Relaxed surfaces of Sc3S2 (P63mc)

Miller indices refer to the conventional cell with roughly a = 3.6 Å, c = 17.5 Å. A slab's termination, or an adsorbate's site, needn't be the most stable one. Unless it was free, the lattice is the bulk crystal's, which may come from another functional.

A (10-15) slab (20 S and 30 Sc atoms, net moment 4.9 μB), relaxed in r2SCAN+rVV10 with the first 17 atoms held:
50
Lattice="3.5764 0 0 1.7882 23.3565 0 0 0 26.2649" pbc="T T F"
S 1.788 2.504 11.336
Sc 3.576 23.337 11.859
Sc 3.576 8.024 12.087
Sc 3.576 11.317 12.246
S 1.788 13.155 12.495
S 3.576 5.493 12.604
Sc 3.576 14.982 12.733
S 1.788 16.829 12.991
Sc 3.576 2.961 13.12
Sc 3.576 18.675 13.246
S 3.576 0.45 13.654
Sc 1.788 21.284 14.178
Sc 1.788 5.97 14.406
Sc 1.788 9.263 14.564
S 3.576 11.102 14.813
S 1.788 3.44 14.923
Sc 1.788 12.928 15.052
S 1.788 17.283 7.691
S 3.576 9.524 7.833
Sc 3.576 12.027 7.769
Sc 3.576 15.445 7.8
S 1.788 20.938 8.128
Sc 3.576 19.083 8.242
Sc 3.576 7.155 8.71
Sc 3.576 22.678 8.794
S 3.576 4.611 8.927
Sc 3.576 2.111 9.554
Sc 1.788 10.058 9.654
Sc 1.788 13.403 9.908
S 1.788 7.564 10.347
S 3.576 15.251 10.251
Sc 1.788 17.065 10.384
S 3.576 18.9 10.707
Sc 1.788 5.018 10.761
Sc 1.788 20.774 10.841
S 3.576 14.782 15.276
Sc 1.788 0.919 15.493
Sc 1.788 16.66 15.573
S 3.576 21.755 15.919
Sc 3.576 3.913 16.573
Sc 3.576 7.352 16.637
Sc 3.576 19.296 16.617
S 3.576 1.415 17.314
S 1.788 9.08 17.33
Sc 3.576 10.913 17.255
Sc 1.788 22.208 17.545
S 1.788 12.747 17.761
Sc 3.576 14.671 17.776
S 1.788 19.835 18.448
Sc 1.788 17.333 18.555

A (10-10) slab (16 S and 24 Sc atoms, net moment 4.9 μB), relaxed in r2SCAN+rVV10:
40
Lattice="3.5764 0 0 0 17.4844 0 0 0 29.3538" pbc="T T F"
Sc 0 10.034 7.876
S 1.788 11.819 8.323
Sc 1.788 7.5 8.744
S 0 5.776 9.347
Sc 0 13.025 9.7
Sc 1.788 10.102 10.469
S 1.788 14.722 10.485
Sc 1.788 4.48 10.623
S 0 2.78 11.379
Sc 0 7.447 11.517
S 0 11.508 11.659
Sc 0 16.092 11.743
Sc 1.788 1.322 12.561
S 1.788 5.946 12.609
Sc 1.788 13.052 12.62
Sc 0 4.343 13.553
Sc 0 10.036 13.721
S 0 14.573 13.717
S 1.788 2.838 14.609
Sc 1.788 7.445 14.679
S 1.788 11.58 14.745
Sc 1.788 16.187 14.675
Sc 0 1.294 15.633
S 0 5.83 15.636
Sc 0 13.086 15.801
Sc 1.788 4.31 16.734
S 1.788 14.689 16.745
Sc 1.788 10.064 16.793
Sc 0 7.35 17.61
S 0 2.766 17.695
Sc 0 16.189 17.837
S 0 11.523 17.975
Sc 1.788 13.222 18.731
Sc 1.788 1.36 18.884
S 1.788 5.98 18.869
Sc 0 4.283 19.654
S 0 14.518 20.007
Sc 1.788 16.242 20.61
S 1.788 3.077 21.031
Sc 0 1.292 21.478

A (10-11) slab (16 S and 24 Sc atoms, net moment 5.5 μB), relaxed in r2SCAN+rVV10 with the first 20 atoms held:
40
Lattice="3.5764 0 0 1.7882 17.7566 0 0 0 29.1922" pbc="T T F"
S 1.788 4.56 11.814
S 3.576 10.317 11.785
Sc 3.576 2.85 12.56
Sc 3.576 14.876 12.593
Sc 1.788 11.638 13.068
S 1.788 1.168 13.31
Sc 3.576 8.439 13.55
Sc 1.788 5.728 14.118
Sc 1.788 17.227 14.058
S 3.576 12.988 14.355
S 1.788 9.777 14.835
S 3.576 4.02 14.864
Sc 1.788 2.31 15.609
Sc 1.788 14.336 15.643
Sc 3.576 11.098 16.118
S 3.576 0.628 16.36
Sc 1.788 7.898 16.599
Sc 3.576 16.687 17.108
Sc 3.576 5.187 17.168
S 1.788 12.448 17.405
Sc 3.576 9.397 7.843
Sc 1.788 6.748 8.284
S 3.576 4.943 8.587
S 1.788 11.088 8.567
Sc 1.788 3.44 9.623
S 3.576 1.629 10.079
Sc 3.576 12.091 10.098
Sc 1.788 9.034 10.424
Sc 3.576 6.247 11.008
Sc 1.788 0.152 11.119
S 1.788 13.58 11.194
S 3.576 9.168 18.009
S 1.788 3.544 18.07
Sc 3.576 1.723 18.55
Sc 3.576 13.751 18.677
Sc 1.788 10.668 19.103
S 1.788 0.216 19.57
Sc 1.788 16.152 19.808
S 3.576 11.77 20.586
Sc 1.788 13.401 21.311

A (20-21) slab (28 S and 42 Sc atoms, net moment 9.8 μB), relaxed in r2SCAN+rVV10 with the first 37 atoms held:
70
Lattice="3.5764 0 0 1.7882 35.1057 0 0 0 28.8136" pbc="T T F"
S 3.576 10.983 11.7
Sc 1.788 0.648 11.821
Sc 3.576 15.595 12.108
Sc 1.788 26.955 12.078
S 1.788 5.251 12.228
S 3.576 19.691 12.471
S 1.788 31.557 12.485
Sc 1.788 12.411 12.863
Sc 3.576 24.303 12.879
Sc 3.576 3.612 13.12
S 3.576 28.399 13.242
Sc 1.788 18.065 13.363
Sc 3.576 9.265 13.62
Sc 3.576 33.012 13.651
S 1.788 22.667 13.771
S 1.788 2.002 14.013
S 3.576 13.868 14.028
Sc 1.788 6.614 14.422
Sc 1.788 29.827 14.405
Sc 3.576 21.028 14.662
S 1.788 10.71 14.785
Sc 3.576 0.375 14.906
Sc 1.788 15.322 15.193
Sc 3.576 26.682 15.163
S 3.576 4.978 15.313
S 1.788 19.418 15.556
S 3.576 31.284 15.571
Sc 3.576 12.138 15.948
Sc 1.788 24.03 15.965
Sc 1.788 3.339 16.205
S 1.788 28.126 16.327
Sc 3.576 17.791 16.448
Sc 1.788 8.992 16.706
Sc 1.788 32.738 16.736
S 3.576 22.394 16.856
S 3.576 1.728 17.099
S 1.788 13.595 17.113
Sc 3.576 9.725 7.864
S 1.788 11.474 8.448
Sc 1.788 7.115 8.525
S 3.576 5.336 8.992
Sc 3.576 27.134 9.449
Sc 3.576 12.628 9.878
S 1.788 28.877 10.022
Sc 1.788 24.536 10.1
Sc 1.788 3.922 10.154
Sc 1.788 9.584 10.466
S 3.576 22.765 10.549
S 3.576 2.144 10.76
S 1.788 14.25 10.81
Sc 3.576 6.855 11.283
Sc 3.576 30.041 11.446
Sc 1.788 21.358 11.718
Sc 3.576 6.274 17.414
Sc 3.576 29.645 17.374
Sc 1.788 20.697 17.619
S 3.576 10.381 17.999
Sc 1.788 0.148 18.08
Sc 3.576 15.013 18.256
S 1.788 4.778 18.531
S 3.576 19.298 18.795
S 1.788 30.829 18.759
Sc 1.788 11.975 18.962
Sc 3.576 3.026 19.185
Sc 1.788 17.506 19.186
Sc 3.576 32.487 19.521
S 3.576 13.203 20.338
S 1.788 1.657 20.401
Sc 1.788 34.932 20.646
Sc 1.788 14.891 20.916

A (20-23) slab (28 S and 42 Sc atoms, net moment 10.8 μB), relaxed in r2SCAN+rVV10 with the first 35 atoms held:
70
Lattice="3.5764 0 0 1.7882 36.1823 0 0 0 28.0601" pbc="T T F"
S 1.788 12.837 11.63
Sc 3.576 17.085 11.691
Sc 1.788 29.293 11.73
S 3.576 9.596 11.837
Sc 3.576 26.064 11.94
Sc 3.576 2.091 11.979
Sc 1.788 23.315 12.278
S 1.788 0.351 12.585
S 3.576 21.551 12.877
Sc 3.576 14.071 13.026
S 3.576 30.53 13.127
Sc 1.788 10.805 13.227
Sc 1.788 34.779 13.187
S 1.788 27.289 13.334
Sc 3.576 7.576 13.437
Sc 1.788 19.784 13.476
Sc 1.788 4.826 13.774
S 3.576 18.045 14.082
S 3.576 3.062 14.374
Sc 1.788 31.764 14.523
S 3.576 12.041 14.623
Sc 1.788 16.29 14.684
Sc 3.576 28.498 14.723
S 1.788 8.8 14.83
Sc 1.788 25.269 14.933
Sc 1.788 1.295 14.973
Sc 3.576 22.52 15.271
S 1.788 35.738 15.579
S 1.788 20.755 15.871
Sc 1.788 13.275 16.02
S 1.788 29.735 16.12
Sc 3.576 10.009 16.22
Sc 3.576 33.983 16.181
S 3.576 26.494 16.327
Sc 1.788 6.78 16.43
Sc 3.576 9.026 7.848
Sc 1.788 6.339 8.062
S 3.576 4.509 8.221
S 1.788 10.66 8.711
Sc 1.788 2.931 9.139
S 3.576 1.074 9.437
Sc 1.788 26.658 9.352
Sc 3.576 23.987 9.577
S 1.788 22.169 9.731
S 3.576 28.262 10.216
Sc 3.576 11.519 10.332
Sc 3.576 35.65 10.311
Sc 1.788 8.44 10.372
Sc 3.576 20.562 10.624
Sc 3.576 5.612 10.73
S 1.788 18.725 10.891
S 1.788 3.869 11.419
Sc 3.576 32.583 11.65
Sc 3.576 18.942 16.331
Sc 3.576 3.973 16.667
S 1.788 17.363 17.266
Sc 3.576 15.528 17.408
S 1.788 2.304 17.512
S 1.788 11.264 17.548
Sc 3.576 30.93 17.498
Sc 1.788 27.818 17.632
Sc 3.576 0.453 17.858
S 3.576 7.971 17.963
S 3.576 35.048 18.742
Sc 3.576 12.459 18.842
Sc 1.788 33.214 18.825
Sc 1.788 9.45 19.196
S 3.576 28.779 19.212
Sc 1.788 30.339 20.094
S 3.576 10.591 20.523

A (10-12) slab (16 S and 24 Sc atoms, net moment 6.3 μB), relaxed in r2SCAN+rVV10 with the first 18 atoms held:
40
Lattice="3.5764 0 0 0 18.5493 0 0 0 28.1208" pbc="T T F"
S 0 8.842 11.857
S 1.788 12.089 11.912
S 1.788 18.116 11.857
Sc 0 16.318 12.316
Sc 0 6.699 13.289
Sc 1.788 9.934 13.34
Sc 1.788 3.931 13.404
Sc 0 13.206 13.404
S 0 2.124 13.859
Sc 1.788 0.315 14.313
S 1.788 7.807 14.777
S 0 11.054 14.832
S 0 17.082 14.777
Sc 1.788 15.284 15.235
Sc 1.788 5.665 16.208
Sc 0 2.897 16.323
Sc 0 8.9 16.259
Sc 1.788 12.172 16.323
S 0 4.043 7.839
Sc 1.788 5.876 7.822
Sc 0 8.567 7.825
Sc 1.788 2.395 8.627
S 0 0.524 8.773
S 1.788 10.1 8.821
Sc 1.788 17.405 9.519
Sc 1.788 7.778 10.318
Sc 0 4.945 10.429
Sc 0 10.933 10.452
Sc 1.788 14.255 10.607
S 1.788 3.156 10.977
Sc 0 1.335 11.376
S 1.788 1.118 16.937
Sc 0 17.788 17.127
S 1.788 10.043 17.686
S 0 6.731 17.833
Sc 0 14.301 17.854
S 1.788 16.135 17.877
Sc 0 11.126 19.072
Sc 1.788 8.1 19.182
S 0 9.129 20.596

A (10-14) slab (20 S and 30 Sc atoms, net moment 6.9 μB), relaxed in r2SCAN+rVV10 with the first 13 atoms held:
50
Lattice="3.5764 0 0 0 21.4288 0 0 0 26.7493" pbc="T T F"
Sc 0 3.411 11.574
S 1.788 8.972 11.718
Sc 1.788 6.51 12.504
S 1.788 4.072 13.307
Sc 0 12.932 13.258
S 1.788 14.787 13.307
Sc 0 16.628 13.347
S 1.788 18.493 13.403
Sc 0 9.641 13.457
Sc 0 20.355 13.457
Sc 1.788 1.621 14.101
S 0 7.181 14.245
Sc 0 4.72 15.031
Sc 1.788 10.223 7.603
S 1.788 0.644 8.138
S 1.788 18.403 8.074
S 1.788 7.738 8.166
Sc 0 16.6 8.385
Sc 0 20.242 8.438
Sc 0 13.164 8.479
Sc 0 2.44 8.613
Sc 1.788 5.309 9.045
S 0 10.754 9.253
Sc 0 8.313 9.943
Sc 1.788 14.759 10.68
S 0 5.877 10.775
S 0 16.617 10.843
Sc 1.788 18.439 10.781
Sc 1.788 0.756 10.855
Sc 1.788 11.424 10.933
S 0 20.305 10.908
S 0 12.929 15.801
S 0 2.311 15.937
Sc 1.788 11.1 15.925
Sc 1.788 14.74 15.906
S 0 16.638 15.893
Sc 1.788 7.856 15.966
Sc 1.788 18.544 15.982
S 1.788 5.372 16.73
Sc 0 21.283 16.703
Sc 1.788 2.975 17.814
Sc 0 9.444 18.115
Sc 0 6.096 18.331
Sc 0 13.023 18.273
Sc 0 16.784 18.386
S 1.788 0.487 18.48
S 1.788 11.225 18.638
S 1.788 14.888 18.599
Sc 1.788 19.475 18.886
S 0 3.839 19.349

A (0001) slab (4 S and 6 Sc atoms, net moment 3.4 μB), relaxed in r2SCAN+rVV10 with the first 4 atoms held:
10
Lattice="3.5764 0 0 -1.7882 3.0972 0 0 0 29.8141" pbc="T T F"
S 0 2.065 12.07
Sc 0 0 13.622
Sc 1.788 1.032 16.192
S 0 0 17.734
Sc 0 2.065 7.525
S 0 0 8.984
Sc 1.788 1.032 10.498
Sc 0 2.065 19.287
S 1.788 1.032 20.82
Sc 0 0 22.289

A (10-16) slab (20 S and 30 Sc atoms, net moment 7.5 μB), relaxed in r2SCAN+rVV10 with the first 20 atoms held:
50
Lattice="3.5764 0 0 0 25.5157 0 0 0 25.5118" pbc="T T F"
Sc 1.788 24.12 10.737
Sc 1.788 15.719 10.848
S 0 17.536 11.272
Sc 0 6.593 11.695
Sc 1.788 19.351 11.695
S 0 4.026 11.98
Sc 0 9.858 12.152
Sc 0 1.457 12.263
S 1.788 11.666 12.567
S 0 24.424 12.567
Sc 0 21.864 12.859
Sc 0 13.463 12.97
S 1.788 15.28 13.395
Sc 1.788 4.337 13.817
Sc 0 17.095 13.817
S 1.788 1.77 14.102
Sc 1.788 7.602 14.274
Sc 1.788 24.717 14.385
S 0 9.41 14.689
S 1.788 22.168 14.689
S 0 8.461 7.587
Sc 0 10.962 7.745
Sc 0 14.355 8.091
S 0 3.495 8.236
S 1.788 16.196 8.17
Sc 0 6.043 8.274
Sc 0 1.007 8.704
Sc 0 17.952 8.851
S 1.788 19.795 8.961
Sc 1.788 8.838 9.456
Sc 0 21.474 9.741
S 1.788 6.3 9.931
Sc 1.788 12.136 9.993
Sc 1.788 3.729 10.101
S 1.788 1.175 10.438
S 0 13.936 10.52
Sc 1.788 19.63 15.149
Sc 1.788 11.192 15.162
S 0 13.048 15.474
Sc 0 2.078 15.794
Sc 1.788 14.916 15.914
Sc 0 5.502 16.172
Sc 0 22.474 16.338
S 0 25.045 16.271
Sc 0 17.483 16.922
S 1.788 7.146 17.019
S 0 20.009 17.004
Sc 0 8.983 17.104
S 1.788 10.733 17.824
Sc 0 12.531 17.862

A (10-13) slab (16 S and 24 Sc atoms, net moment 7.5 μB), relaxed in r2SCAN+rVV10 with the first 18 atoms held:
40
Lattice="3.5764 0 0 1.7882 19.8 0 0 0 26.3733" pbc="T T F"
Sc 3.576 3.683 10.99
S 1.788 1.829 11.174
Sc 1.788 6.437 11.285
Sc 1.788 19.772 11.357
S 3.576 17.941 11.553
Sc 1.788 16.095 11.741
Sc 3.576 9.63 11.812
Sc 1.788 12.856 12.358
S 3.576 7.314 12.92
S 1.788 10.517 13.453
Sc 1.788 2.23 13.725
S 3.576 0.375 13.909
Sc 3.576 4.984 14.02
Sc 3.576 18.319 14.092
S 1.788 16.487 14.288
Sc 1.788 8.176 14.547
Sc 3.576 14.642 14.476
Sc 3.576 11.403 15.093
S 3.576 10.147 7.444
S 3.576 3.221 8.269
Sc 1.788 5.043 8.52
Sc 3.576 7.908 8.605
S 1.788 19.373 8.644
Sc 1.788 1.446 8.746
Sc 1.788 10.995 8.955
Sc 3.576 17.612 9.133
Sc 3.576 14.306 9.745
S 1.788 8.795 10.207
S 3.576 11.947 10.656
S 1.788 5.908 15.749
S 3.576 9.064 16.147
Sc 3.576 0.786 16.355
Sc 1.788 3.543 16.613
Sc 1.788 16.845 16.715
S 3.576 18.735 16.78
Sc 1.788 13.28 16.922
S 3.576 15.098 17.21
Sc 3.576 6.896 17.43
Sc 1.788 9.973 17.66
S 1.788 7.808 18.921

A (10-14) slab (20 S and 30 Sc atoms, net moment 6.1 μB), relaxed in r2SCAN+rVV10 with the first 18 atoms held:
50
Lattice="3.5764 0 0 0 21.4288 0 0 0 26.7816" pbc="T T F"
Sc 0 11.882 11.75
Sc 1.788 18.304 12.504
Sc 1.788 0.571 12.593
S 0 2.436 12.648
S 0 9.444 12.553
S 0 20.159 12.553
Sc 1.788 4.299 12.703
Sc 1.788 15.013 12.703
Sc 0 6.993 13.347
S 1.788 12.553 13.491
Sc 1.788 10.092 14.277
Sc 0 16.513 15.031
S 1.788 7.654 15.08
S 1.788 18.368 15.08
Sc 0 20.209 15.12
S 1.788 0.645 15.176
Sc 0 2.508 15.23
Sc 0 13.222 15.23
S 0 2.316 7.333
S 0 5.978 7.374
S 0 12.849 7.426
Sc 1.788 0.513 7.637
Sc 1.788 4.159 7.688
Sc 1.788 7.745 7.878
Sc 1.788 18.598 7.979
S 1.788 16.154 8.341
Sc 0 10.558 8.4
Sc 1.788 13.668 8.967
Sc 0 2.389 10.04
Sc 0 20.14 9.983
S 1.788 0.575 10.097
Sc 0 6.115 10.099
S 1.788 11.28 10.053
Sc 0 16.802 10.08
S 1.788 4.244 10.159
Sc 1.788 8.783 10.802
S 0 14.324 10.867
Sc 1.788 5.215 15.931
S 0 10.754 15.983
Sc 0 8.327 16.839
Sc 1.788 14.847 17.298
Sc 1.788 18.431 17.533
S 0 5.909 17.61
Sc 1.788 11.399 17.59
Sc 1.788 0.774 17.674
S 0 16.624 17.804
S 0 20.297 17.842
Sc 0 3.473 18.308
S 1.788 9.023 18.597
Sc 1.788 6.571 19.178
